Relaxed surfaces of OsBe5 (F-43m)

Miller indices refer to the conventional cell with roughly a = 5.9 Å. A slab's termination, or an adsorbate's site, needn't be the most stable one. Unless it was free, the lattice is the bulk crystal's, which may come from another functional.

A (111) slab (25 Be and 5 Os atoms), relaxed in r2SCAN with the first 13 atoms held:
30
Lattice="4.2084 0 0 -2.1042 3.6446 0 0 0 30.2667" pbc="T T F"
Os 0 2.43 11.485
Be 1.066 0.615 12.768
Be 3.143 0.615 12.768
Be 2.104 2.414 12.768
Be 0 2.43 14.062
Be 0 0 14.509
Os 2.104 1.215 14.921
Be 0 1.199 16.204
Be -1.066 3.045 16.204
Be 1.066 3.045 16.204
Be 2.104 1.215 17.498
Be 0 2.43 17.945
Os 0 0 18.358
Be 0 2.43 7.543
Be 2.104 1.215 7.571
Os 0 0 8.023
Be -1.043 1.828 9.356
Be 1.043 1.828 9.356
Be 0 3.634 9.356
Be 0 0 10.547
Be 2.104 1.215 11.065
Be -1.046 1.826 19.664
Be 1.046 1.826 19.664
Be 0 3.638 19.664
Be 0 0 20.862
Be 2.104 1.215 21.319
Os 0 2.43 21.983
Be 1.032 0.596 22.89
Be 3.177 0.596 22.89
Be 2.104 2.453 22.89

A (110) slab (25 Be and 5 Os atoms), relaxed in r2SCAN:
30
Lattice="4.2084 0 0 0 5.9516 0 0 0 24.8738" pbc="T T F"
Be 0 2.551 7.298
Os 2.104 2.864 8.213
Be 1.08 0.82 8.305
Be 3.128 0.82 8.305
Be 0 4.317 8.539
Be 2.104 5.075 9.177
Be 0 2.21 9.324
Os 0 5.945 10.223
Be 2.104 1.534 10.381
Be 1.068 3.691 10.371
Be 3.141 3.691 10.371
Be 0 2.197 11.41
Be 2.104 5.203 11.357
Be 1.04 0.715 12.437
Be 3.168 0.715 12.437
Os 2.104 2.986 12.437
Be 0 4.505 12.437
Be 0 2.197 13.464
Be 2.104 5.203 13.516
Be 2.104 1.534 14.493
Be 1.068 3.691 14.502
Be 3.141 3.691 14.502
Os 0 5.945 14.651
Be 0 2.21 15.549
Be 2.104 5.075 15.697
Be 0 4.317 16.335
Be 1.08 0.82 16.569
Be 3.128 0.82 16.569
Os 2.104 2.864 16.661
Be 0 2.551 17.576

A (100) slab (25 Be and 5 Os atoms), relaxed in r2SCAN with the first 12 atoms held:
30
Lattice="4.2084 0 0 0 4.2084 0 0 0 28.5247" pbc="T T F"
Os 2.104 2.104 11.654
Be 0 1.066 12.407
Be 0 3.143 12.407
Be 2.104 0 13.142
Be 1.038 2.104 13.876
Be 3.17 2.104 13.876
Os 0 0 14.63
Be 2.104 1.038 15.383
Be 2.104 3.17 15.383
Be 0 2.104 16.117
Be 1.066 0 16.852
Be 3.143 0 16.852
Be 2.104 0 7.674
Be 0.99 2.104 7.989
Be 3.219 2.104 7.989
Os 0 0 8.624
Be 2.104 1.059 9.476
Be 2.104 3.15 9.476
Be 0 2.104 10.197
Be 1.057 0 10.9
Be 3.152 0 10.9
Os 2.104 2.104 17.637
Be 0 1.054 18.348
Be 0 3.154 18.348
Be 2.104 0 18.933
Be 1.034 2.104 19.806
Be 3.174 2.104 19.806
Os 0 0 20.542
Be 2.104 0.97 21.162
Be 2.104 3.239 21.162

A (311) slab (30 Be and 6 Os atoms), relaxed in r2SCAN with the first 14 atoms held:
36
Lattice="4.2084 0 0 -2.1042 6.9789 0 0 0 24.4768" pbc="T T F"
Be 2.104 4.425 10.109
Os 2.104 0.634 10.779
Be 1.066 2.859 10.995
Be 3.143 2.859 10.995
Be 2.104 6.353 11.018
Be 0 5.076 11.228
Be 0 1.252 11.903
Os 2.104 4.441 12.573
Be 0 3.18 12.812
Be -1.066 6.666 12.789
Be 1.066 6.666 12.789
Be 2.104 1.903 13.022
Be 0 5.059 13.698
Os 0 1.269 14.368
Os 2.104 6.958 7.327
Be 0 5.59 7.403
Be 0.974 2.125 7.528
Be 3.234 2.126 7.527
Be 2.104 4.392 7.961
Be 2.105 0.552 8.297
Os 0 3.778 8.827
Be 2.104 2.54 9.223
Be -1.05 6.024 9.229
Be 1.05 6.024 9.229
Be -0.001 1.227 9.515
Be -1.057 3.528 14.56
Be 1.058 3.528 14.559
Be 0 6.973 14.571
Be 2.104 5.742 14.719
Be 2.104 1.891 15.356
Be 0.001 2.725 16.204
Os 0 5.096 16.236
Be 1.045 0.268 16.258
Be 3.164 0.268 16.257
Be 2.104 3.8 16.418
Be 2.104 5.633 17.091
